Relaxed surfaces of HfMgGa2 (P4/mmm)

Miller indices refer to the conventional cell with roughly a = 4.2 Å, c = 3.9 Å. A slab's termination, or an adsorbate's site, needn't be the most stable one. Unless it was free, the lattice is the bulk crystal's, which may come from another functional.

A (111) slab (14 Ga, 7 Hf and 7 Mg atoms), relaxed in PBEsol:
28
Lattice="5.7473 0 0 2.7032 5.0719 0 0 0 29.1943" pbc="T T F"
Mg 4.161 2.498 7.056
Ga 7.074 2.522 7.349
Ga 5.553 5.056 7.349
Hf 8.394 5.038 7.68
Ga 4.341 0.941 9.835
Ga 2.872 3.388 9.835
Mg 1.534 0.921 9.853
Hf 5.708 3.426 9.873
Hf 3.035 1.822 12.249
Ga 5.907 1.829 12.219
Ga 4.393 4.352 12.219
Mg 7.278 4.368 12.208
Hf 0.341 0.205 14.597
Ga 3.215 0.205 14.597
Ga 1.693 2.741 14.597
Mg 4.566 2.741 14.597
Hf 6.098 3.66 16.945
Mg 1.855 1.113 16.986
Ga 4.74 1.129 16.975
Ga 3.226 3.652 16.975
Hf 3.424 2.055 19.321
Mg 7.598 4.56 19.342
Ga 6.261 2.093 19.359
Ga 4.792 4.541 19.359
Hf 0.739 0.443 21.514
Ga 3.58 0.425 21.845
Ga 2.059 2.959 21.845
Mg 4.971 2.984 22.138

A (100) slab (8 Ga, 4 Hf and 4 Mg atoms), relaxed in PBEsol with the first 8 atoms held:
16
Lattice="3.9416 0 0 0 4.1828 0 0 0 29.6398" pbc="T T F"
Ga 1.971 0 11.683
Mg 0 2.091 11.683
Hf 0 0 13.774
Ga 1.971 2.091 13.774
Ga 1.971 0 15.866
Mg 0 2.091 15.866
Hf 0 0 17.957
Ga 1.971 2.091 17.957
Mg 0 2.091 7.21
Ga 1.971 0 7.523
Ga 1.971 2.091 9.472
Hf 0 0 9.629
Ga 1.971 0 20.07
Mg 0 2.091 20.052
Hf 0 0 22.065
Ga 1.971 2.091 22.259

A (211) slab (28 Ga, 14 Hf and 14 Mg atoms), relaxed in PBEsol:
56
Lattice="5.7473 0 0 0.682 14.2002 0 0 0 26.8296" pbc="T T F"
Mg 1.515 0.021 7.435
Ga 5.16 13.834 7.616
Ga 3.644 11.7 8.209
Ga 3.255 4.642 8.383
Hf 0.783 11.726 8.533
Hf 0.345 4.752 8.553
Mg 4.535 2.201 8.679
Mg 4.845 9.223 8.724
Ga 1.661 2.361 9.112
Ga 2.033 9.27 9.051
Ga 0.472 7.062 9.932
Hf 3.311 6.951 10.04
Ga 0.849 14.09 10.049
Hf 3.707 14.109 10.049
Ga 4.691 4.542 10.872
Mg 1.843 4.59 10.941
Mg 2.283 11.651 10.906
Ga 5.087 11.654 10.863
Ga 3.202 2.199 11.642
Hf 0.296 2.179 11.715
Hf 0.659 9.299 11.708
Ga 3.557 9.258 11.65
Ga 2.024 6.899 12.581
Mg 4.914 6.876 12.552
Ga 2.375 14.003 12.59
Mg 5.23 13.987 12.582
Ga 0.511 4.49 13.415
Hf 3.385 4.49 13.415
Ga 0.852 11.59 13.415
Hf 3.726 11.59 13.415
Ga 4.746 2.08 14.249
Mg 2.223 9.193 14.247
Ga 5.077 9.177 14.24
Mg 1.856 2.103 14.278
Hf 0.727 6.801 15.114
Hf 1.046 13.881 15.122
Ga 3.568 6.781 15.188
Ga 3.895 13.922 15.179
Mg 4.927 4.389 15.889
Mg 5.17 11.528 15.924
Ga 2.08 4.438 15.957
Ga 2.366 11.525 15.967
Hf 3.459 2.028 16.79
Ga 0.856 9.09 16.781
Hf 3.746 9.071 16.78
Ga 0.551 1.917 16.897
Ga 5.11 6.618 17.717
Ga 5.419 13.91 17.779
Mg 2.607 13.956 18.106
Mg 2.235 6.778 18.15
Hf 0.678 4.227 18.277
Hf 0.922 11.454 18.297
Ga 3.515 4.338 18.446
Ga 3.808 11.479 18.621
Ga 2.292 9.346 19.214
Mg 5.256 8.958 19.395

A (311) slab (18 Ga, 9 Hf and 9 Mg atoms), relaxed in PBEsol:
36
Lattice="5.7473 0 0 -2.3622 9.5685 0 0 0 25.0319" pbc="T T F"
Mg 4.519 4.942 7.381
Ga 0.561 9.561 7.526
Ga 1.772 4.581 7.606
Hf 0.011 0.16 7.696
Mg 1.847 7.24 8.265
Ga 0.196 2.69 8.61
Ga -1.02 7.483 8.653
Hf 3.079 2.527 8.787
Ga 4.357 0.325 10.026
Hf 0.308 5.212 9.992
Ga 3.184 5.171 9.977
Mg 1.509 0.42 10.068
Hf 3.358 7.737 11.241
Ga 0.513 7.754 11.177
Ga 1.714 2.991 11.268
Mg 4.602 2.958 11.258
Ga 0.17 0.752 12.516
Hf 3.044 0.752 12.516
Ga -1.011 5.536 12.516
Mg 1.863 5.536 12.516
Hf 0.368 3.335 13.791
Mg -0.876 8.113 13.774
Ga 2.012 8.081 13.764
Ga 3.213 3.317 13.855
Mg 4.579 1.083 14.964
Ga 1.731 1.178 15.006
Hf 3.418 5.859 15.04
Ga 0.542 5.901 15.054
Hf 0.647 8.545 16.245
Ga 4.746 3.589 16.378
Ga 3.531 8.381 16.422
Mg 1.879 3.832 16.767
Hf 0.33 1.343 17.336
Ga 1.954 6.491 17.426
Ga 3.165 1.511 17.506
Mg -0.793 6.129 17.651
